Relaxed structures from a DFT study of Cl on O's site in a stack of orthorhombic Hf0.5Zr0.5O2 between W(001) electrodes

They can include metastable forms and reference structures, such as a clean host or a free molecule. Learned potentials proposed many of the starting structures, and made any amorphous part.

A periodic cell (ClHf30O119W78Zr30), relaxed in r2SCAN:
258
Lattice="11.3919 0 0 0.3881 11.6729 0 0.2704 -0.4301 26.0584" pbc="T T T"
W 8.287 4.26 0.042
W 10.184 6.957 0.02
W 10.853 2.439 0.074
W 3.984 3.336 0.053
W 9.462 11.467 0.051
W 8.663 2.043 1.42
W 1.696 2.937 1.442
W 6.137 3.832 1.441
W 10.545 4.738 1.413
W 7.972 6.544 1.439
W 0.977 7.442 1.444
W 9.791 9.204 1.428
W 2.782 10.081 1.418
W 7.224 11.005 1.422
W 11.248 0.23 1.453
W 4.209 1.139 1.54
W 3.584 5.588 1.489
W 5.415 8.359 1.477
W 6.468 1.591 3.036
W 1.333 5.164 3.044
W 3.191 7.859 3.042
W 5.003 10.553 3.041
W 2.051 0.688 3.09
W 10.883 2.493 3.089
W 3.901 3.389 3.098
W 8.332 4.293 3.086
W 5.777 6.098 3.057
W 10.168 6.985 3.076
W 7.603 8.779 3.075
W 0.61 9.662 3.09
W 9.436 11.45 3.082
W 7.221 11.017 4.547
W 11.252 0.251 4.608
W 4.258 1.139 4.595
W 8.675 2.045 4.575
W 1.705 2.934 4.591
W 6.112 3.853 4.568
W 10.519 4.745 4.58
W 3.543 5.638 4.608
W 7.965 6.56 4.617
W 0.973 7.424 4.597
W 5.398 8.336 4.601
W 9.811 9.214 4.632
W 2.804 10.12 4.576
W 6.49 1.614 6.153
W 10.872 2.516 6.225
W 3.898 3.419 6.205
W 8.327 4.322 6.208
W 1.302 5.129 6.184
W 5.769 6.104 6.187
W 10.176 6.971 6.246
W 3.159 7.88 6.168
W 0.651 9.698 6.223
W 4.989 10.549 6.165
W 9.413 11.448 6.194
W 2.065 0.675 6.266
W 7.625 8.826 6.267
W 6.101 3.965 7.549
W 7.131 11.072 7.512
W 4.374 1.227 7.611
W 1.721 2.915 7.62
W 11.099 0.228 7.667
W 8.763 2.032 7.712
W 10.463 4.769 7.676
W 0.981 7.412 7.658
W 5.372 8.227 7.704
W 2.894 10.062 7.683
W 3.458 5.683 7.775
W 7.971 6.66 7.811
W 10.09 9.18 7.875
O 1.953 6.246 9.234
O 4.37 7.055 9.155
O 9.867 1.005 9.311
O 7.019 10.976 9.445
Cl 7.132 3.294 9.544
O 4.436 1.137 9.601
O 1.03 2.492 9.608
O 3.184 10.389 9.646
O 11.035 4.813 9.716
Hf 5.989 5.965 9.734
Hf 2.393 0.74 9.795
O 9.612 9.747 9.771
Hf 7.678 9.093 9.947
Hf 1.763 4.392 10.243
Hf 9.16 5.845 10.213
Hf 10.44 2.795 10.251
Hf 4.259 8.829 10.371
Hf 6.349 1.036 10.455
Hf 0.906 7.496 10.546
Hf 10.996 11.11 10.542
O 6.037 9.111 11.324
O 1.102 -0.15 11.367
O 3.385 4.462 11.426
O 10.487 6.879 11.391
O 11.767 9.226 11.412
O 2.639 1.88 11.541
O 9.395 4.162 11.494
O 7.453 5.851 11.524
O 4.971 6.816 11.536
O 2.665 8.094 11.538
O 7.849 1.977 11.612
O 7.463 11.222 11.737
O 10.43 1.316 11.772
O 1.377 5.922 11.84
O 0.525 3.507 11.867
O 8.316 8.365 11.851
O 5.175 1.16 12.138
O 3.937 10.335 12.085
O 5.788 3.843 12.16
O 10.019 10.644 12.317
Zr 0.956 1.593 12.721
Zr 4.116 2.869 12.689
Zr 7.649 3.843 12.713
Zr 3.368 6.178 12.674
Zr 6.587 7.463 12.71
Zr 2.07 9.898 12.718
Zr 10.094 8.637 12.771
Zr 8.514 0.546 12.901
Zr 11.027 5.116 12.854
Zr 5.741 10.884 12.856
O 10.447 6.893 13.948
O 1.066 -0.125 13.967
O 9.481 4.424 14.038
O 3.474 4.55 14.007
O 5.029 6.682 14.047
O 0.565 9.039 14.013
O 5.938 9.143 14.006
O 2.606 2.036 14.066
O 7.963 2.268 14.128
O 7.469 11.39 14.2
O 2.582 7.246 14.381
O 11.54 2.612 14.454
O 7.051 4.927 14.495
O 0.831 5.188 14.537
O 7.777 7.508 14.465
O 9.799 0.556 14.624
O 9.507 9.495 14.628
O 3.197 9.832 14.597
O 4.645 0.145 14.666
O 5.237 2.832 14.658
Hf 2.737 0.164 15.334
Hf 9.691 2.533 15.339
Hf 1.898 3.586 15.314
Hf 5.171 4.834 15.3
Hf 8.75 5.949 15.3
Hf 0.714 7.227 15.269
Hf 4.276 8.254 15.293
Hf 7.587 9.527 15.337
Hf 11.222 10.612 15.267
Hf 6.315 1.304 15.395
O 10.323 6.682 16.451
O 2.482 1.854 16.583
O 7.86 2.029 16.64
O 9.369 4.21 16.572
O 3.384 4.361 16.564
O 4.91 6.528 16.609
O 11.848 8.867 16.624
O 5.803 9.014 16.555
O 7.33 11.169 16.64
O 1.326 11.352 16.553
O 0.708 3.601 17.029
O 1.364 6.267 17.041
O 3.133 8.286 17.044
O 8.244 8.56 17.045
O 10.076 10.638 16.991
O 5.203 1.294 17.147
O 10.321 1.612 17.082
O 5.835 3.947 17.119
O 7.636 5.96 17.095
O 3.736 10.931 17.131
Zr 11.006 5.145 17.749
Zr 10.099 8.656 17.823
Zr 8.631 0.457 17.851
Zr 0.806 1.54 17.873
Zr 4.112 2.837 17.894
Zr 7.702 3.919 17.892
Zr 3.213 6.288 17.869
Zr 6.538 7.501 17.872
Zr 2.062 9.818 17.909
Zr 5.626 10.951 17.873
O 10.424 6.925 18.95
O 7.048 -0.193 19.126
O 1.16 -0.097 19.131
O 2.581 2.133 19.14
O 9.536 4.422 19.127
O 3.532 4.619 19.111
O 5.952 9.293 19.135
O 7.992 2.276 19.208
O 5.083 6.817 19.252
O 0.559 9.121 19.36
O 9.453 9.765 19.424
O 9.809 0.574 19.526
O 0.863 5.221 19.519
O 4.668 0.284 19.645
O 11.527 2.576 19.589
O 2.655 7.282 19.637
O 7.845 7.64 19.576
O 3.348 9.816 19.636
O 5.288 2.883 19.694
O 7.077 4.936 19.685
Hf 0.686 7.172 20.214
Hf 8.852 6.058 20.314
Hf 7.614 9.654 20.268
Hf 6.44 1.319 20.441
Hf 9.657 2.546 20.422
Hf 1.801 3.614 20.363
Hf 5.141 4.97 20.373
Hf 2.821 0.055 20.452
Hf 4.362 8.326 20.602
Hf 11.132 10.727 20.563
O 10.425 6.692 21.421
O 7.548 11.178 21.613
O 2.54 1.819 21.675
O 9.463 4.318 21.728
O 3.29 4.415 21.651
O 6.168 8.917 21.725
O 1.459 11.207 21.693
O 7.94 2.208 21.792
O 10.293 1.042 21.889
O 4.86 6.501 21.878
O 10.372 9.567 21.926
O 0.571 3.43 22.036
O 5.78 3.885 22.038
O 7.696 6.267 22.027
O 1.337 6.42 21.978
O 5.264 1.2 22.132
O 4.095 10.809 22.124
O 3.125 8.275 22.27
Zr 4.155 2.786 22.6
Zr 7.599 4.311 22.718
Zr 0.776 1.347 22.755
Zr 11.18 5.319 22.778
Zr 3.067 6.281 23.041
Zr 6.019 10.978 22.989
Zr 6.421 7.42 23.328
Zr 8.885 1.249 23.511
Zr 2.864 9.871 23.618
Zr 10.188 8.949 23.918
O 6.958 0.668 24.033
O 1.501 5.071 24.002
O 8.034 8.503 23.965
O 0.921 9.237 24.018
O 1.922 0.292 24.101
O 6.586 5.44 24.133
O 10.367 6.665 24.091
O 5.18 9.402 24.131
O 9.775 11.027 24.105
O 10.855 1.922 24.208
O 8.505 3.284 24.208
O 3.813 3.499 24.343
W 6.41 0.873 25.89
W 1.747 5.055 25.911
W 5.157 10.26 25.926
W 2.413 0.144 26.028
W 5.985 5.865 25.95
W 3.622 7.173 25.962
W 7.813 8.314 26.019
W 0.905 9.231 26.034

A periodic cell (ClHf30O119W78Zr30), relaxed in r2SCAN:
258
Lattice="11.3919 0 0 0.3881 11.6729 0 0.2704 -0.4301 26.0584" pbc="T T T"
W 8.282 4.245 0.048
W 10.179 6.952 0.024
W 10.848 2.425 0.078
W 3.972 3.327 0.058
W 9.457 11.453 0.052
W 8.658 2.028 1.424
W 1.689 2.922 1.444
W 6.128 3.815 1.441
W 10.536 4.723 1.419
W 7.969 6.527 1.442
W 9.789 9.189 1.435
W 2.783 10.063 1.423
W 7.221 10.989 1.421
W 11.246 0.213 1.456
W 4.203 1.12 1.531
W 3.575 5.574 1.489
W 0.972 7.426 1.452
W 5.412 8.339 1.488
W 6.463 1.57 3.04
W 1.321 5.148 3.047
W 5.77 6.077 3.05
W 3.185 7.84 3.048
W 5.002 10.532 3.05
W 2.05 0.667 3.095
W 10.877 2.477 3.092
W 3.891 3.368 3.096
W 8.325 4.276 3.093
W 10.165 6.97 3.088
W 7.6 8.761 3.076
W 0.613 9.646 3.1
W 9.437 11.436 3.085
W 7.224 11.001 4.54
W 11.256 0.229 4.612
W 4.252 1.113 4.588
W 8.672 2.034 4.582
W 1.692 2.914 4.591
W 6.107 3.83 4.564
W 10.504 4.732 4.591
W 3.524 5.612 4.604
W 7.969 6.549 4.622
W 0.972 7.407 4.61
W 5.393 8.309 4.624
W 9.818 9.202 4.638
W 2.813 10.096 4.591
W 5.743 6.056 6.133
W 6.485 1.593 6.163
W 10.862 2.506 6.226
W 3.886 3.386 6.201
W 8.309 4.323 6.227
W 1.286 5.109 6.19
W 3.165 7.845 6.187
W 7.619 8.822 6.238
W 0.662 9.675 6.244
W 5.006 10.513 6.184
W 9.424 11.434 6.194
W 2.067 0.651 6.271
W 10.162 6.968 6.277
W 7.178 11.066 7.515
W 4.355 1.175 7.589
W 1.702 2.902 7.63
W 6.047 3.952 7.562
W 11.121 0.215 7.673
W 8.749 2.017 7.708
W 10.454 4.759 7.684
W 1.017 7.369 7.667
W 2.939 10.018 7.697
W 3.46 5.596 7.801
W 7.885 6.803 7.826
W 5.383 7.936 7.803
W 10.085 9.204 7.876
O 1.942 6.215 9.24
O 9.877 1.005 9.308
O 4.427 6.872 9.286
O 6.941 10.89 9.436
Cl 7.17 3.239 9.494
O 4.437 1.109 9.599
O 0.981 2.474 9.608
Hf 2.394 0.743 9.735
O 11.023 4.823 9.737
O 3.234 10.377 9.665
O 9.625 9.758 9.795
Hf 7.719 9.076 9.983
Hf 10.421 2.809 10.236
Hf 1.772 4.358 10.227
Hf 9.1 5.853 10.172
Hf 5.567 5.392 10.311
Hf 6.347 0.997 10.386
Hf 4.249 8.786 10.382
Hf 0.891 7.479 10.528
Hf 11.019 11.125 10.521
O 3.558 4.634 11.239
O 6.043 9.057 11.313
O 1.137 -0.112 11.364
O 10.465 6.869 11.369
O 11.787 9.232 11.397
O 2.639 2.042 11.461
O 9.365 4.181 11.511
O 7.395 5.841 11.518
O 2.651 8.088 11.546
O 7.813 1.989 11.622
O 4.942 6.835 11.676
O 7.465 11.22 11.718
O 10.426 1.33 11.77
O 1.385 5.9 11.847
O 0.505 3.524 11.877
O 5.798 3.92 11.914
O 8.323 8.353 11.9
O 5.178 1.194 12.114
O 3.954 10.312 12.093
O 10.034 10.656 12.31
Zr 4.131 2.889 12.62
Zr 0.966 1.625 12.689
Zr 7.669 3.827 12.72
Zr 2.072 9.927 12.706
Zr 10.996 5.146 12.818
Zr 3.283 6.255 12.753
Zr 6.608 7.493 12.772
Zr 10.125 8.658 12.758
Zr 5.746 10.907 12.846
Zr 8.523 0.555 12.886
O 3.474 4.553 13.929
O 10.423 6.907 13.942
O 1.07 -0.103 13.953
O 2.63 2.055 14.011
O 9.475 4.429 14.035
O 0.57 9.049 14.007
O 5.96 9.181 14.009
O 7.992 2.286 14.127
O 5.005 6.728 14.119
O 7.473 11.426 14.193
O 11.552 2.6 14.444
O 7.026 4.981 14.409
O 2.561 7.27 14.426
O 5.31 2.881 14.509
O 0.827 5.204 14.507
O 7.764 7.532 14.515
O 4.644 0.18 14.638
O 9.799 0.564 14.618
O 9.51 9.509 14.615
O 3.199 9.847 14.589
Hf 2.738 0.179 15.319
Hf 9.711 2.536 15.343
Hf 1.884 3.595 15.283
Hf 5.161 4.868 15.29
Hf 8.744 5.952 15.301
Hf 0.677 7.237 15.28
Hf 4.278 8.297 15.336
Hf 7.603 9.557 15.349
Hf 11.222 10.627 15.261
Hf 6.317 1.337 15.375
O 10.312 6.682 16.448
O 3.391 4.362 16.51
O 1.324 11.364 16.545
O 2.47 1.869 16.55
O 7.862 2.03 16.634
O 9.353 4.218 16.567
O 4.903 6.537 16.646
O 11.838 8.879 16.626
O 5.808 9.029 16.564
O 7.319 11.194 16.637
O 0.693 3.618 16.99
O 5.849 3.933 17.041
O 1.357 6.275 17.03
O 10.064 10.652 16.975
O 5.177 1.318 17.098
O 10.323 1.618 17.081
O 7.617 5.968 17.07
O 3.127 8.311 17.062
O 8.244 8.579 17.056
O 3.74 10.939 17.107
Zr 11.002 5.151 17.754
Zr 10.092 8.678 17.838
Zr 8.631 0.467 17.857
Zr 0.812 1.556 17.864
Zr 4.11 2.858 17.881
Zr 7.693 3.925 17.888
Zr 3.196 6.319 17.884
Zr 6.537 7.511 17.886
Zr 2.051 9.844 17.916
Zr 5.621 10.975 17.872
O 10.428 6.941 18.948
O 7.039 -0.162 19.127
O 1.183 -0.071 19.121
O 2.57 2.184 19.11
O 9.528 4.443 19.122
O 3.556 4.646 19.083
O 5.959 9.322 19.133
O 8.001 2.295 19.209
O 5.079 6.856 19.278
O 0.551 9.144 19.366
O 9.442 9.8 19.415
O 9.814 0.589 19.523
O 0.87 5.238 19.506
O 4.65 0.319 19.622
O 11.515 2.604 19.561
O 5.308 2.903 19.649
O 7.059 4.97 19.641
O 2.642 7.3 19.64
O 7.854 7.658 19.576
O 3.35 9.825 19.625
Hf 0.677 7.189 20.224
Hf 8.845 6.066 20.32
Hf 7.608 9.669 20.274
Hf 6.439 1.342 20.444
Hf 9.664 2.552 20.429
Hf 1.787 3.628 20.363
Hf 5.139 4.996 20.372
Hf 2.825 0.049 20.466
Hf 4.355 8.35 20.631
Hf 11.113 10.737 20.588
O 10.418 6.695 21.421
O 3.29 4.416 21.63
O 7.54 11.19 21.614
O 2.531 1.822 21.66
O 9.451 4.324 21.723
O 6.17 8.917 21.724
O 1.451 11.211 21.686
O 7.937 2.208 21.792
O 10.29 1.038 21.887
O 4.847 6.506 21.89
O 10.348 9.565 21.923
O 0.551 3.423 22.02
O 5.784 3.875 22.01
O 7.673 6.256 22.014
O 1.33 6.406 21.973
O 5.242 1.196 22.119
O 4.095 10.78 22.112
O 3.102 8.273 22.275
Zr 4.147 2.793 22.587
Zr 7.593 4.306 22.726
Zr 0.776 1.341 22.762
Zr 11.172 5.319 22.785
Zr 6.016 10.978 22.997
Zr 3.055 6.287 23.06
Zr 6.408 7.416 23.341
Zr 8.88 1.243 23.519
Zr 2.857 9.856 23.644
Zr 10.177 8.943 23.945
O 6.946 0.677 24.03
O 1.498 5.059 23.997
O 8.032 8.483 23.965
O 0.913 9.232 24.019
O 1.929 0.282 24.095
O 6.572 5.43 24.129
O 10.359 6.653 24.092
O 5.189 9.389 24.127
O 9.767 11.025 24.103
O 10.853 1.915 24.208
O 8.511 3.282 24.207
O 3.816 3.479 24.336
W 6.414 0.858 25.898
W 1.741 5.043 25.913
W 5.163 10.235 25.933
W 2.402 0.129 26.034
W 5.973 5.853 25.95
W 3.617 7.169 25.962
W 7.818 8.291 26.019
W 0.902 9.217 26.039

A periodic cell (ClHf30O119W78Zr30), relaxed in r2SCAN:
258
Lattice="11.3919 0 0 0.3881 11.6729 0 0.2704 -0.4301 26.0584" pbc="T T T"
W 8.291 4.224 0.044
W 10.203 6.917 0.019
W 9.481 11.441 0.048
W 10.866 2.4 0.072
W 3.972 3.297 0.084
W 11.268 0.191 1.448
W 8.68 2.005 1.419
W 10.555 4.697 1.42
W 7.981 6.503 1.446
W 9.805 9.161 1.425
W 2.798 10.042 1.423
W 7.241 10.963 1.424
W 4.232 1.108 1.547
W 1.711 2.902 1.459
W 6.148 3.795 1.453
W 3.597 5.546 1.504
W 0.992 7.402 1.453
W 5.428 8.322 1.485
W 5.019 10.514 3.047
W 2.074 0.651 3.094
W 6.482 1.554 3.051
W 10.904 2.454 3.084
W 3.919 3.354 3.132
W 8.34 4.25 3.087
W 1.346 5.122 3.056
W 5.785 6.053 3.08
W 10.176 6.937 3.071
W 3.203 7.815 3.052
W 7.616 8.732 3.076
W 0.625 9.614 3.084
W 9.454 11.403 3.071
W 7.24 10.982 4.541
W 11.276 0.208 4.591
W 4.283 1.106 4.614
W 8.694 1.997 4.571
W 1.735 2.901 4.608
W 6.131 3.809 4.598
W 10.529 4.696 4.59
W 3.561 5.592 4.64
W 7.965 6.503 4.624
W 0.987 7.373 4.603
W 5.408 8.288 4.611
W 9.822 9.161 4.626
W 2.821 10.079 4.576
W 6.522 1.588 6.199
W 10.904 2.454 6.193
W 8.302 4.243 6.205
W 1.305 5.082 6.199
W 5.784 6.038 6.248
W 10.175 6.901 6.223
W 3.162 7.836 6.172
W 0.662 9.648 6.204
W 5.009 10.514 6.172
W 9.442 11.394 6.168
W 2.079 0.637 6.269
W 3.936 3.397 6.274
W 7.642 8.774 6.253
W 7.204 11.016 7.484
W 4.338 1.135 7.615
W 11.111 0.158 7.662
W 8.909 1.988 7.685
W 1.732 2.879 7.659
W 6.172 3.888 7.656
W 10.355 4.664 7.719
W 0.919 7.391 7.691
W 5.382 8.267 7.699
W 2.868 10.032 7.677
W 3.405 5.725 7.789
W 8.026 6.635 7.795
W 10.14 9.073 7.9
O 4.292 7.119 9.138
O 9.874 0.989 9.319
O 1.915 6.208 9.27
O 7.277 11.08 9.399
O 4.427 0.903 9.618
O 0.926 2.475 9.624
O 3.066 10.347 9.646
O 10.965 4.787 9.715
Hf 5.991 6.126 9.681
Hf 2.357 0.732 9.799
O 9.647 9.665 9.772
Hf 7.664 9.123 9.92
Cl 5.692 3.627 10.04
Hf 9.131 5.898 10.247
Hf 6.367 1.153 10.341
Hf 10.301 2.812 10.305
Hf 1.71 4.343 10.284
Hf 4.26 8.877 10.37
Hf 10.962 11.095 10.543
Hf 0.914 7.51 10.577
O 6.038 9.253 11.306
O 1.047 -0.112 11.374
O 10.49 6.904 11.414
O 11.753 9.251 11.44
O 2.607 1.931 11.514
O 7.823 2.184 11.471
O 9.357 4.255 11.534
O 3.348 4.477 11.458
O 7.405 5.872 11.527
O 4.957 6.922 11.502
O 2.661 8.124 11.565
O 7.425 11.389 11.689
O 10.363 1.337 11.814
O 8.296 8.374 11.816
O 0.462 3.528 11.892
O 1.361 5.935 11.872
O 5.226 1.336 12.146
O 3.907 10.435 12.071
O 9.915 10.668 12.288
Zr 0.925 1.625 12.713
Zr 3.38 6.19 12.67
Zr 6.551 7.557 12.685
Zr 2.057 9.927 12.724
Zr 8.476 0.663 12.822
Zr 4.061 2.9 12.755
Zr 7.598 3.966 12.787
O 5.643 4.207 12.806
Zr 10.071 8.679 12.777
Zr 5.727 10.992 12.812
Zr 11 5.169 12.873
O 1.041 -0.089 13.968
O 2.568 2.063 14.045
O 9.428 4.462 14.03
O 3.339 4.588 14.049
O 5.022 6.712 14.023
O 10.415 6.937 13.97
O 0.537 9.083 14.02
O 5.91 9.206 13.96
O 7.891 2.303 14.082
O 7.46 11.416 14.153
O 2.564 7.266 14.377
O 7.741 7.53 14.445
O 11.513 2.64 14.471
O 4.621 0.167 14.642
O 9.743 0.592 14.59
O 0.748 5.219 14.596
O 9.49 9.521 14.631
O 3.172 9.852 14.592
O 7.121 4.907 14.731
O 5.09 2.79 14.83
Hf 5.159 4.82 15.228
Hf 2.715 0.184 15.327
Hf 9.654 2.566 15.324
Hf 1.869 3.626 15.328
Hf 8.759 6.013 15.335
Hf 0.709 7.264 15.282
Hf 4.266 8.271 15.28
Hf 7.561 9.567 15.305
Hf 11.186 10.662 15.263
Hf 6.295 1.304 15.399
O 10.329 6.74 16.485
O 5.792 9.049 16.528
O 1.312 11.38 16.548
O 2.477 1.879 16.564
O 7.853 2.071 16.608
O 9.403 4.245 16.572
O 3.371 4.406 16.575
O 4.927 6.546 16.573
O 11.842 8.904 16.627
O 7.318 11.202 16.611
O 3.136 8.299 17.038
O 8.232 8.599 17.026
O 10.063 10.664 16.999
O 10.313 1.64 17.057
O 0.727 3.623 17.079
O 1.363 6.301 17.06
O 3.724 10.956 17.123
O 5.219 1.295 17.188
O 5.819 3.999 17.163
O 7.696 6.006 17.179
Zr 8.619 0.496 17.832
Zr 11.01 5.173 17.761
Zr 3.235 6.288 17.848
Zr 10.088 8.669 17.819
Zr 0.801 1.559 17.865
Zr 4.113 2.865 17.862
Zr 7.698 3.958 17.873
Zr 6.529 7.525 17.852
Zr 2.05 9.831 17.895
Zr 5.616 10.959 17.866
O 10.42 6.944 18.967
O 7.053 -0.198 19.106
O 1.141 -0.09 19.131
O 2.587 2.126 19.119
O 9.542 4.425 19.134
O 3.516 4.62 19.115
O 5.94 9.291 19.122
O 7.979 2.287 19.184
O 5.085 6.809 19.229
O 0.568 9.13 19.351
O 9.463 9.757 19.449
O 9.799 0.586 19.508
O 0.85 5.229 19.548
O 11.531 2.57 19.602
O 2.663 7.277 19.645
O 7.836 7.651 19.576
O 3.342 9.82 19.624
O 4.678 0.265 19.66
O 5.261 2.881 19.719
O 7.087 4.923 19.716
Hf 0.688 7.187 20.221
Hf 1.81 3.614 20.347
Hf 8.849 6.07 20.308
Hf 7.608 9.657 20.253
Hf 2.817 0.059 20.436
Hf 6.436 1.32 20.422
Hf 9.647 2.557 20.406
Hf 5.144 4.966 20.364
Hf 11.141 10.742 20.543
Hf 4.357 8.321 20.579
O 10.423 6.689 21.429
O 7.565 11.176 21.607
O 2.541 1.819 21.651
O 9.474 4.311 21.734
O 3.284 4.431 21.658
O 6.175 8.925 21.72
O 1.473 11.203 21.697
O 7.943 2.205 21.778
O 10.299 1.034 21.876
O 4.869 6.507 21.865
O 10.427 9.561 21.928
O 0.589 3.432 22.043
O 5.781 3.903 22.047
O 7.708 6.272 22.035
O 1.33 6.455 22
O 5.284 1.199 22.131
O 4.101 10.826 22.122
O 3.141 8.285 22.266
Zr 4.161 2.779 22.565
Zr 0.78 1.353 22.746
Zr 7.607 4.307 22.712
Zr 11.19 5.31 22.77
Zr 3.073 6.29 23.019
Zr 6.03 10.966 22.975
Zr 6.429 7.418 23.321
Zr 8.885 1.231 23.496
Zr 2.868 9.894 23.598
Zr 10.21 8.935 23.887
O 6.964 0.645 24.038
O 1.523 5.062 24.002
O 8.05 8.487 23.97
O 0.938 9.221 24.019
O 1.927 0.305 24.105
O 6.593 5.437 24.133
O 10.376 6.648 24.101
O 5.188 9.39 24.12
O 9.777 11.004 24.101
O 10.852 1.903 24.205
O 8.491 3.259 24.207
O 3.809 3.356 24.346
W 6.447 0.826 25.908
W 1.759 5.028 25.908
W 5.161 10.229 25.923
W 2.437 0.114 26.028
W 6.001 5.831 25.954
W 3.637 7.128 25.975
W 7.823 8.278 26.024
W 0.922 9.202 26.033
